Relaxed structures: F-43m ZnS(111)A on P41212 TeO2(110)

8 cells of ZnS(111)A on 2 of TeO2(110), with [10-1] along [001]; the film is strained by +2.7% and +0.1% in the plane and −0.8% along its normal. The learned potential PET-MAD placed the film on the substrate, for up to three pairs of terminations. DFT then relaxed up to 6 Å on each side of the interface, with the rest of the substrate held and the rest of the film rigid, and the same atoms of each slab alone.

The interface (96 O, 64 S, 48 Te and 64 Zn atoms), relaxed in r2SCAN+rVV10:
272
Lattice="0 7.6001 0 -13.5083 0 0 0 0 60.48" pbc="T T F"
O -8.369 2.938 7.223
O -1.615 2.938 7.223
Te -9.871 2.231 7.92
Te -3.117 2.231 7.92
Te -7.262 7.58 8.028
Te -0.508 7.58 8.028
O -9.163 0.399 8.226
O -2.409 0.399 8.226
O -13.187 1.213 9.146
O -6.433 1.213 9.146
O -7.305 6.059 9.095
O -0.55 6.059 9.095
O -9.71 2.478 9.828
O -2.956 2.478 9.828
O -10.588 5.314 9.932
O -3.834 5.314 9.932
O -12.237 3.252 10.701
O -5.483 3.252 10.701
O -8.152 4.215 10.954
O -1.398 4.215 10.954
Te -10.238 3.938 11.079
Te -3.483 3.938 11.079
Te -13.419 1.886 11.219
Te -6.665 1.886 11.219
Te -6.966 5.653 11.176
Te -0.212 5.653 11.176
Te -10.203 7.555 11.349
Te -3.449 7.555 11.349
O -12.25 0.441 11.65
O -5.496 0.441 11.65
O -8.158 7.076 11.578
O -1.403 7.076 11.578
O -9.763 1.356 12.568
O -3.009 1.356 12.568
O -10.59 6.146 12.567
O -3.836 6.146 12.567
O -13.097 2.395 13.234
O -6.343 2.395 13.234
O -7.132 5.246 13.276
O -0.378 5.246 13.276
O -8.795 3.311 14.19
O -2.041 3.311 14.19
O -11.467 4.289 14.19
O -4.713 4.289 14.19
Te -6.754 3.8 14.443
Te 0 3.8 14.443
Te -9.977 1.9 14.597
Te -3.223 1.9 14.597
Te -10.286 5.7 14.597
Te -3.531 5.7 14.597
Te -6.754 0 14.752
Te 0 0 14.752
O -8.795 0.489 15.005
O -2.041 0.489 15.005
O -11.467 7.111 15.005
O -4.713 7.111 15.005
O -13.101 1.411 15.933
O -6.347 1.411 15.933
O -7.161 6.189 15.933
O -0.407 6.189 15.933
O -9.724 2.389 16.639
O -2.97 2.389 16.639
O -10.539 5.211 16.639
O -3.784 5.211 16.639
O -12.172 3.311 17.567
O -5.418 3.311 17.567
O -8.09 4.289 17.567
O -1.336 4.289 17.567
Te -10.131 3.8 17.82
Te -3.377 3.8 17.82
Te -13.354 1.9 17.974
Te -6.6 1.9 17.974
Te -6.909 5.7 17.974
Te -0.154 5.7 17.974
Te -10.131 0 18.129
Te -3.377 0 18.129
O -12.172 0.489 18.382
O -5.418 0.489 18.382
O -8.09 7.111 18.382
O -1.336 7.111 18.382
O -9.724 1.411 19.31
O -2.97 1.411 19.31
O -10.539 6.189 19.31
O -3.784 6.189 19.31
O -13.101 2.389 20.016
O -6.347 2.389 20.016
O -7.161 5.211 20.016
O -0.407 5.211 20.016
O -8.795 3.311 20.944
O -2.041 3.311 20.944
O -11.467 4.289 20.944
O -4.713 4.289 20.944
Te -6.754 3.8 21.197
Te 0 3.8 21.197
Te -9.977 1.9 21.352
Te -3.223 1.9 21.352
Te -10.286 5.7 21.352
Te -3.531 5.7 21.352
Te -6.754 0 21.506
Te 0 0 21.506
O -8.795 0.489 21.759
O -2.041 0.489 21.759
O -11.467 7.111 21.759
O -4.713 7.111 21.759
O -13.139 1.49 22.6
O -6.385 1.491 22.6
O -7.187 6.252 22.761
O -0.436 6.251 22.759
O -9.585 2.378 23.411
O -2.831 2.374 23.415
O -10.378 5.215 23.423
O -3.619 5.218 23.425
O -5.292 3.314 24.145
O -12.047 3.307 24.157
O -7.961 4.249 24.515
O -1.207 4.242 24.514
Te -10.031 3.775 24.606
Te -3.276 3.776 24.604
Te -13.18 1.885 24.684
Te -6.422 1.893 24.681
O -11.958 0.453 24.769
O -5.2 0.461 24.772
Te -13.506 5.691 24.77
Te -6.753 5.699 24.775
Te -9.916 0.173 24.91
Te -3.16 0.169 24.912
O -7.921 7.012 25.422
O -1.167 6.998 25.424
O -9.557 1.565 26.043
O -2.796 1.55 26.058
O -10.509 6.645 26.438
O -3.76 6.637 26.435
O -12.535 2.263 26.598
O -5.764 2.288 26.59
O -13.219 5.094 26.806
O -6.491 5.107 26.816
Te -12.747 3.626 27.858
Te -5.997 3.639 27.858
Te -3.081 7.173 28.15
Te -9.831 7.165 28.156
S -8.153 3.072 28.593
S -1.403 3.092 28.595
O -11.007 0.844 28.864
O -4.257 0.851 28.861
O -10.661 5.657 28.907
O -3.91 5.667 28.905
Zn -10.896 1.346 30.702
Zn -4.143 1.347 30.7
Zn -4.055 5.245 30.747
Zn -7.682 3.271 30.785
Zn -0.929 3.275 30.786
Zn -10.81 5.242 30.751
Zn -7.476 7.091 31.339
Zn -0.722 7.093 31.339
S -13.109 5.138 31.517
S -6.355 5.136 31.515
S -13.118 1.44 31.574
S -6.363 1.437 31.576
S -9.877 3.273 31.585
S -3.125 3.275 31.584
S -9.722 7.116 31.685
S -2.968 7.118 31.684
Zn -13.108 1.404 33.913
Zn -6.353 1.403 33.915
Zn -9.77 3.28 33.899
Zn -3.016 3.281 33.899
Zn -13.115 5.159 33.879
Zn -6.361 5.158 33.877
Zn -9.751 7.09 34.004
Zn -2.997 7.091 34.003
S -8.591 1.402 34.676
S -1.837 1.403 34.675
S -11.982 3.289 34.681
S -5.228 3.288 34.681
S -8.592 5.168 34.662
S -1.838 5.169 34.662
S -11.996 7.077 34.665
S -5.242 7.075 34.664
Zn -8.581 1.384 37
Zn -1.827 1.384 37
Zn -11.958 3.284 37
Zn -5.204 3.284 37
Zn -8.581 5.184 37
Zn -1.827 5.184 37
Zn -11.958 7.084 37
Zn -5.204 7.084 37
S -10.814 1.385 37.746
S -4.06 1.385 37.746
S -7.437 3.285 37.746
S -0.683 3.285 37.746
S -10.814 5.185 37.746
S -4.06 5.185 37.746
S -7.437 7.085 37.746
S -0.683 7.085 37.746
Zn -10.832 1.384 40.075
Zn -4.078 1.384 40.075
Zn -7.455 3.284 40.075
Zn -0.701 3.284 40.075
Zn -10.832 5.184 40.075
Zn -4.078 5.184 40.075
Zn -7.455 7.084 40.075
Zn -0.701 7.084 40.075
S -13.066 1.385 40.822
S -6.312 1.385 40.822
S -9.689 3.285 40.822
S -2.935 3.285 40.822
S -13.066 5.185 40.822
S -6.312 5.185 40.822
S -9.689 7.085 40.822
S -2.935 7.085 40.822
Zn -13.083 1.384 43.151
Zn -6.329 1.384 43.151
Zn -9.706 3.284 43.151
Zn -2.952 3.284 43.151
Zn -13.083 5.184 43.151
Zn -6.329 5.184 43.151
Zn -9.706 7.084 43.151
Zn -2.952 7.084 43.151
S -8.563 1.385 43.898
S -1.809 1.385 43.898
S -11.94 3.285 43.898
S -5.186 3.285 43.898
S -8.563 5.185 43.898
S -1.809 5.185 43.898
S -11.94 7.085 43.898
S -5.186 7.085 43.898
Zn -8.581 1.384 46.227
Zn -1.827 1.384 46.227
Zn -11.958 3.284 46.227
Zn -5.204 3.284 46.227
Zn -8.581 5.184 46.227
Zn -1.827 5.184 46.227
Zn -11.958 7.084 46.227
Zn -5.204 7.084 46.227
S -10.814 1.385 46.974
S -4.06 1.385 46.974
S -7.437 3.285 46.974
S -0.683 3.285 46.974
S -10.814 5.185 46.974
S -4.06 5.185 46.974
S -7.437 7.085 46.974
S -0.683 7.085 46.974
Zn -10.787 1.407 49.309
Zn -4.034 1.375 49.309
Zn -7.443 3.291 49.306
Zn -0.663 3.29 49.29
Zn -10.788 5.175 49.309
Zn -4.032 5.207 49.309
Zn -7.417 7.09 49.29
Zn -0.688 7.091 49.306
S -9.65 3.292 50.032
S -2.896 7.092 50.032
S -13.02 1.375 50.053
S -6.268 1.407 50.054
S -2.908 3.291 50.059
S -13.022 5.207 50.054
S -6.266 5.175 50.053
S -9.662 7.091 50.059
Zn -6.491 1.008 52.325
Zn -13.246 1.783 52.324
Zn -2.396 3.299 52.312
Zn -13.245 4.809 52.325
Zn -6.492 5.583 52.324
Zn -9.15 7.098 52.312
Zn -9.639 3.299 52.383
Zn -2.884 7.099 52.383
S -8.503 1.438 53.226
S -1.75 1.359 53.23
S -11.841 3.296 53.217
S -8.504 5.159 53.23
S -1.749 5.238 53.226
S -5.087 7.096 53.217

The strained slab of F-43m ZnS(111)A alone (64 S and 64 Zn atoms), relaxed in r2SCAN+rVV10:
128
Lattice="0 7.6001 0 -13.5083 0 0 0 0 38.4" pbc="T T F"
S -8.664 1.369 7.224
S -1.911 1.38 7.223
Zn -7.652 2.94 8.69
Zn -0.895 2.946 8.691
Zn -7.654 7.399 8.684
Zn -0.903 7.408 8.679
Zn -10.491 1.366 8.753
Zn -3.738 1.373 8.754
S -13.35 5.164 9.285
S -6.596 5.165 9.285
Zn -11.105 5.164 9.361
Zn -4.351 5.168 9.361
S -12.84 1.364 9.493
S -6.086 1.366 9.495
S -9.782 3.368 9.687
S -3.028 3.373 9.689
S -9.781 6.961 9.682
S -3.027 6.965 9.68
Zn -13.216 5.162 11.716
Zn -6.462 5.164 11.717
Zn -13.057 1.362 11.811
Zn -6.303 1.362 11.812
Zn -9.775 3.26 11.983
Zn -3.022 3.261 11.984
Zn -9.773 7.066 11.98
Zn -3.018 7.067 11.978
S -8.569 1.363 12.609
S -1.815 1.364 12.609
S -12.03 3.304 12.611
S -5.277 3.305 12.611
S -1.851 5.164 12.65
S -12.027 7.021 12.611
S -5.273 7.021 12.61
S -8.606 5.163 12.651
Zn -8.597 1.363 14.947
Zn -1.843 1.363 14.947
Zn -11.974 3.263 14.947
Zn -5.22 3.263 14.947
Zn -8.597 5.163 14.947
Zn -1.843 5.163 14.947
Zn -11.974 7.063 14.947
Zn -5.22 7.063 14.947
S -10.831 1.364 15.694
S -4.077 1.364 15.694
S -7.454 3.264 15.694
S -0.7 3.264 15.694
S -10.831 5.164 15.694
S -4.077 5.164 15.694
S -7.454 7.064 15.694
S -0.7 7.064 15.694
Zn -10.849 1.363 18.023
Zn -4.095 1.363 18.023
Zn -7.472 3.263 18.023
Zn -0.717 3.263 18.023
Zn -10.849 5.163 18.023
Zn -4.095 5.163 18.023
Zn -7.472 7.063 18.023
Zn -0.717 7.063 18.023
S -13.082 1.364 18.769
S -6.328 1.364 18.769
S -9.705 3.264 18.769
S -2.951 3.264 18.769
S -13.082 5.164 18.769
S -6.328 5.164 18.769
S -9.705 7.064 18.769
S -2.951 7.064 18.769
Zn -13.1 1.363 21.098
Zn -6.346 1.363 21.098
Zn -9.723 3.263 21.098
Zn -2.969 3.263 21.098
Zn -13.1 5.163 21.098
Zn -6.346 5.163 21.098
Zn -9.723 7.063 21.098
Zn -2.969 7.063 21.098
S -8.58 1.364 21.845
S -1.826 1.364 21.845
S -11.957 3.264 21.845
S -5.202 3.264 21.845
S -8.58 5.164 21.845
S -1.826 5.164 21.845
S -11.957 7.064 21.845
S -5.202 7.064 21.845
Zn -8.597 1.363 24.174
Zn -1.843 1.363 24.174
Zn -11.974 3.263 24.174
Zn -5.22 3.263 24.174
Zn -8.597 5.163 24.174
Zn -1.843 5.163 24.174
Zn -11.974 7.063 24.174
Zn -5.22 7.063 24.174
S -10.831 1.364 24.921
S -4.077 1.364 24.921
S -7.454 3.264 24.921
S -0.7 3.264 24.921
S -10.831 5.164 24.921
S -4.077 5.164 24.921
S -7.454 7.064 24.921
S -0.7 7.064 24.921
Zn -0.679 3.269 27.237
Zn -7.434 7.069 27.237
Zn -10.803 1.386 27.256
Zn -4.051 1.354 27.256
Zn -7.459 3.27 27.253
Zn -10.805 5.154 27.256
Zn -4.049 5.186 27.256
Zn -0.705 7.07 27.253
S -13.037 1.354 28
S -6.284 1.386 28.002
S -9.667 3.271 27.979
S -2.925 3.27 28.006
S -13.038 5.186 28.002
S -6.283 5.154 28
S -9.679 7.07 28.006
S -2.913 7.071 27.979
Zn -6.508 0.988 30.272
Zn -13.262 1.762 30.271
Zn -9.655 3.279 30.33
Zn -2.412 3.278 30.26
Zn -13.262 4.788 30.272
Zn -6.508 5.562 30.271
Zn -9.166 7.078 30.26
Zn -2.901 7.079 30.33
S -1.767 1.339 31.177
S -8.52 1.417 31.174
S -11.858 3.275 31.165
S -8.521 5.138 31.177
S -1.765 5.218 31.174
S -5.104 7.075 31.165

The interface (96 O, 64 S, 48 Te and 64 Zn atoms), relaxed in r2SCAN+rVV10:
272
Lattice="0 7.6001 0 -13.5083 0 0 0 0 60.48" pbc="T T F"
O -8.707 0.999 7.319
O -1.953 0.999 7.319
Te -13.436 0.448 7.782
Te -6.682 0.448 7.782
Te -10.224 1.982 7.787
Te -3.47 1.982 7.787
O -11.292 0.449 8.051
O -4.538 0.449 8.051
O -13.38 1.951 8.895
O -6.626 1.951 8.895
O -7.098 6.646 8.92
O -0.343 6.646 8.92
O -9.777 2.397 9.598
O -3.023 2.397 9.598
O -10.597 5.323 9.661
O -3.843 5.323 9.661
O -8.072 4.394 10.406
O -1.318 4.394 10.406
O -12.178 3.455 10.748
O -5.424 3.455 10.748
Te -10.144 4.003 10.824
Te -3.39 4.003 10.824
Te -6.894 5.776 10.916
Te -0.14 5.776 10.916
Te -13.394 2.041 11.022
Te -6.64 2.041 11.022
Te -10.146 7.571 11.112
Te -3.392 7.571 11.112
O -12.237 0.549 11.191
O -5.483 0.549 11.191
O -8.149 7.1 11.473
O -1.395 7.1 11.473
O -9.803 1.386 12.337
O -3.049 1.386 12.337
O -10.64 6.176 12.321
O -3.886 6.176 12.321
O -7.152 5.154 12.956
O -0.398 5.154 12.956
O -13.082 2.323 13.097
O -6.328 2.323 13.097
O -8.795 3.311 13.962
O -2.041 3.311 13.962
O -11.467 4.289 13.962
O -4.713 4.289 13.962
Te -6.754 3.8 14.215
Te 0 3.8 14.215
Te -9.977 1.9 14.37
Te -3.223 1.9 14.37
Te -10.286 5.7 14.37
Te -3.531 5.7 14.37
Te -6.754 0 14.524
Te 0 0 14.524
O -8.795 0.489 14.777
O -2.041 0.489 14.777
O -11.467 7.111 14.777
O -4.713 7.111 14.777
O -13.101 1.411 15.706
O -6.347 1.411 15.706
O -7.161 6.189 15.706
O -0.407 6.189 15.706
O -9.724 2.389 16.411
O -2.97 2.389 16.411
O -10.539 5.211 16.411
O -3.784 5.211 16.411
O -12.172 3.311 17.34
O -5.418 3.311 17.34
O -8.09 4.289 17.34
O -1.336 4.289 17.34
Te -10.131 3.8 17.592
Te -3.377 3.8 17.592
Te -13.354 1.9 17.747
Te -6.6 1.9 17.747
Te -6.909 5.7 17.747
Te -0.154 5.7 17.747
Te -10.131 0 17.901
Te -3.377 0 17.901
O -12.172 0.489 18.154
O -5.418 0.489 18.154
O -8.09 7.111 18.154
O -1.336 7.111 18.154
O -9.724 1.411 19.083
O -2.97 1.411 19.083
O -10.539 6.189 19.083
O -3.784 6.189 19.083
O -13.101 2.389 19.788
O -6.347 2.389 19.788
O -7.161 5.211 19.788
O -0.407 5.211 19.788
O -8.795 3.311 20.716
O -2.041 3.311 20.716
O -11.467 4.289 20.716
O -4.713 4.289 20.716
Te -6.754 3.8 20.97
Te 0 3.8 20.97
Te -9.977 1.9 21.124
Te -3.223 1.9 21.124
Te -10.286 5.7 21.124
Te -3.531 5.7 21.124
Te -6.754 0 21.278
Te 0 0 21.278
O -8.795 0.489 21.531
O -2.041 0.489 21.531
O -11.467 7.111 21.531
O -4.713 7.111 21.531
O -7.193 6.112 22.358
O -0.415 6.155 22.44
O -13.136 1.377 22.517
O -6.373 1.358 22.533
O -9.566 2.424 23.156
O -2.854 2.366 23.186
O -10.461 5.189 23.165
O -3.652 5.212 23.177
O -5.309 3.307 23.885
O -12.059 3.237 24.03
O -1.255 4.253 24.234
O -7.988 4.373 24.299
Te -10.08 3.782 24.378
Te -3.341 3.77 24.361
Te -6.818 5.85 24.4
Te -6.52 1.991 24.52
Te -0.103 5.724 24.481
Te -9.992 0.201 24.559
Te -13.256 1.876 24.59
Te -3.285 0.138 24.705
O -7.973 7.318 24.659
O -12.117 0.427 24.939
O -1.298 7.1 24.917
O -5.371 0.6 25.014
O -9.682 1.516 25.785
O -10.255 6.291 25.816
O -2.91 1.415 25.942
O -3.815 6.272 25.962
O -6.009 2.938 26.472
O -6.884 5.716 26.476
O -12.786 2.513 26.596
O -0.126 5.299 26.614
Te -6.692 4.24 27.59
Te -13.022 3.957 27.743
O -11.193 4.648 27.72
Te -10.739 6.546 27.662
Te -4.228 6.817 27.778
O -5.009 4.999 28.26
O -9.059 6.34 28.332
O -2.55 6.455 28.367
Zn -2.178 6.585 30.334
Zn -8.864 6.741 30.311
Zn -5.231 4.778 30.591
Zn -12.124 1.016 30.709
S -7.602 0.979 30.722
Zn -8.907 2.778 30.669
S -11.14 3.029 30.746
Zn -2.163 2.992 30.688
S -0.945 0.994 30.775
S -4.374 2.717 30.775
S -7.649 4.759 30.845
S -0.861 4.798 30.801
S -11.149 6.604 30.779
S -4.404 6.834 30.892
Zn -7.674 0.964 33.043
Zn -4.335 2.849 33.104
Zn -11.086 2.908 33.105
Zn -0.924 4.801 33.115
Zn -11.055 6.668 33.122
Zn -0.935 0.971 33.157
Zn -7.661 4.781 33.196
Zn -4.312 6.694 33.194
S -9.919 0.991 33.865
S -3.149 0.987 33.905
S -13.301 2.884 33.887
S -6.546 2.857 33.894
S -9.911 4.78 33.885
S -3.17 4.765 33.886
S -13.286 6.685 33.892
S -6.552 6.693 33.906
Zn -9.897 0.981 36.217
Zn -3.142 0.981 36.217
Zn -13.274 2.881 36.217
Zn -6.519 2.881 36.217
Zn -9.897 4.781 36.217
Zn -3.142 4.781 36.217
Zn -13.274 6.681 36.217
Zn -6.519 6.681 36.217
S -12.13 0.981 36.964
S -5.376 0.981 36.964
S -8.753 2.881 36.964
S -1.999 2.881 36.964
S -12.13 4.781 36.964
S -5.376 4.781 36.964
S -8.753 6.681 36.964
S -1.999 6.681 36.964
Zn -12.148 0.981 39.293
Zn -5.394 0.981 39.293
Zn -8.771 2.881 39.293
Zn -2.017 2.881 39.293
Zn -12.148 4.781 39.293
Zn -5.394 4.781 39.293
Zn -8.771 6.681 39.293
Zn -2.017 6.681 39.293
S -7.628 0.981 40.04
S -0.873 0.981 40.04
S -11.005 2.881 40.04
S -4.25 2.881 40.04
S -7.628 4.781 40.04
S -0.873 4.781 40.04
S -11.005 6.681 40.04
S -4.25 6.681 40.04
Zn -7.645 0.981 42.369
Zn -0.891 0.981 42.369
Zn -11.022 2.881 42.369
Zn -4.268 2.881 42.369
Zn -7.645 4.781 42.369
Zn -0.891 4.781 42.369
Zn -11.022 6.681 42.369
Zn -4.268 6.681 42.369
S -9.879 0.981 43.116
S -3.125 0.981 43.116
S -13.256 2.881 43.116
S -6.502 2.881 43.116
S -9.879 4.781 43.116
S -3.125 4.781 43.116
S -13.256 6.681 43.116
S -6.502 6.681 43.116
Zn -9.897 0.981 45.445
Zn -3.142 0.981 45.445
Zn -13.274 2.881 45.445
Zn -6.519 2.881 45.445
Zn -9.897 4.781 45.445
Zn -3.142 4.781 45.445
Zn -13.274 6.681 45.445
Zn -6.519 6.681 45.445
S -12.13 0.981 46.191
S -5.376 0.981 46.191
S -8.753 2.881 46.191
S -1.999 2.881 46.191
S -12.13 4.781 46.191
S -5.376 4.781 46.191
S -8.753 6.681 46.191
S -1.999 6.681 46.191
Zn -12.149 0.988 48.522
Zn -5.362 0.987 48.513
Zn -8.724 2.907 48.52
Zn -1.97 2.866 48.52
Zn -12.116 4.787 48.513
Zn -5.395 4.788 48.522
Zn -8.725 6.667 48.52
Zn -1.97 6.707 48.52
S -7.595 0.987 49.207
S -10.966 2.881 49.198
S -4.213 2.896 49.201
S -0.841 4.787 49.207
S -10.968 6.697 49.201
S -4.212 6.681 49.198
S -0.844 0.988 49.411
S -7.598 4.788 49.411
Zn -7.723 0.99 51.514
Zn -10.857 2.744 51.497
Zn -4.106 3.04 51.499
Zn -0.969 4.79 51.514
Zn -4.102 6.545 51.497
Zn -10.86 6.84 51.499
Zn -0.83 0.99 51.82
Zn -7.584 4.79 51.82
S -3.154 0.992 52.38
S -6.378 2.822 52.374
S -13.129 2.96 52.364
S -9.908 4.792 52.38
S -13.132 6.622 52.374
S -6.375 6.76 52.364
S -9.792 0.992 52.458
S -3.038 4.793 52.458
Zn -5.293 0.99 53.159
Zn -12.047 4.79 53.159

The strained slab of F-43m ZnS(111)A alone (64 S and 64 Zn atoms), relaxed in r2SCAN+rVV10:
128
Lattice="0 7.6001 0 -13.5083 0 0 0 0 35.84" pbc="T T F"
Zn -12.09 0.972 6.681
Zn -8.916 2.764 6.684
Zn -2.164 2.983 6.685
Zn -5.336 4.772 6.681
Zn -2.162 6.564 6.684
Zn -8.918 6.784 6.686
S -7.586 0.973 6.772
S -0.944 0.973 6.813
S -4.386 2.747 6.776
S -11.139 2.995 6.778
S -7.698 4.773 6.813
S -0.832 4.772 6.772
S -11.14 6.547 6.776
S -4.385 6.795 6.778
Zn -7.663 0.971 9.097
Zn -11.061 2.88 9.101
Zn -4.309 2.857 9.1
Zn -0.909 4.771 9.097
Zn -11.063 6.657 9.1
Zn -4.307 6.68 9.101
Zn -0.924 0.97 9.195
Zn -7.678 4.77 9.195
S -9.91 0.968 9.886
S -3.157 0.969 9.896
S -13.284 2.874 9.895
S -6.53 2.866 9.895
S -9.911 4.769 9.896
S -3.155 4.768 9.886
S -13.285 6.666 9.895
S -6.53 6.674 9.895
Zn -9.892 0.97 12.218
Zn -3.138 0.97 12.218
Zn -13.269 2.87 12.218
Zn -6.514 2.87 12.218
Zn -9.892 4.77 12.218
Zn -3.138 4.77 12.218
Zn -13.269 6.67 12.218
Zn -6.514 6.67 12.218
S -12.125 0.97 12.964
S -5.371 0.97 12.964
S -8.748 2.87 12.964
S -1.994 2.87 12.964
S -12.125 4.77 12.964
S -5.371 4.77 12.964
S -8.748 6.67 12.964
S -1.994 6.67 12.964
Zn -12.143 0.97 15.294
Zn -5.389 0.97 15.294
Zn -8.766 2.87 15.294
Zn -2.012 2.87 15.294
Zn -12.143 4.77 15.294
Zn -5.389 4.77 15.294
Zn -8.766 6.67 15.294
Zn -2.012 6.67 15.294
S -7.623 0.97 16.04
S -0.868 0.97 16.04
S -11 2.87 16.04
S -4.245 2.87 16.04
S -7.623 4.77 16.04
S -0.868 4.77 16.04
S -11 6.67 16.04
S -4.245 6.67 16.04
Zn -7.64 0.97 18.369
Zn -0.886 0.97 18.369
Zn -11.017 2.87 18.369
Zn -4.263 2.87 18.369
Zn -7.64 4.77 18.369
Zn -0.886 4.77 18.369
Zn -11.017 6.67 18.369
Zn -4.263 6.67 18.369
S -9.874 0.97 19.116
S -3.12 0.97 19.116
S -13.251 2.87 19.116
S -6.497 2.87 19.116
S -9.874 4.77 19.116
S -3.12 4.77 19.116
S -13.251 6.67 19.116
S -6.497 6.67 19.116
Zn -9.892 0.97 21.445
Zn -3.138 0.97 21.445
Zn -13.269 2.87 21.445
Zn -6.514 2.87 21.445
Zn -9.892 4.77 21.445
Zn -3.138 4.77 21.445
Zn -13.269 6.67 21.445
Zn -6.514 6.67 21.445
S -12.125 0.97 22.192
S -5.371 0.97 22.192
S -8.748 2.87 22.192
S -1.994 2.87 22.192
S -12.125 4.77 22.192
S -5.371 4.77 22.192
S -8.748 6.67 22.192
S -1.994 6.67 22.192
Zn -12.145 0.977 24.522
Zn -5.357 0.976 24.513
Zn -8.719 2.896 24.521
Zn -1.966 2.856 24.52
Zn -12.111 4.776 24.513
Zn -5.39 4.777 24.522
Zn -8.72 6.656 24.52
Zn -1.965 6.696 24.521
S -7.59 0.976 25.207
S -10.962 2.87 25.198
S -4.209 2.886 25.201
S -0.836 4.776 25.207
S -10.963 6.686 25.201
S -4.207 6.67 25.198
S -0.839 0.977 25.411
S -7.594 4.777 25.411
Zn -7.718 0.979 27.515
Zn -10.852 2.734 27.497
Zn -4.101 3.029 27.5
Zn -0.964 4.779 27.515
Zn -4.098 6.534 27.497
Zn -10.855 6.829 27.5
Zn -0.825 0.979 27.82
Zn -7.579 4.779 27.82
S -3.149 0.982 28.38
S -6.373 2.812 28.374
S -13.124 2.95 28.364
S -9.903 4.782 28.38
S -13.127 6.612 28.374
S -6.37 6.75 28.364
S -9.787 0.982 28.458
S -3.033 4.782 28.458
Zn -5.288 0.979 29.159
Zn -12.042 4.779 29.159
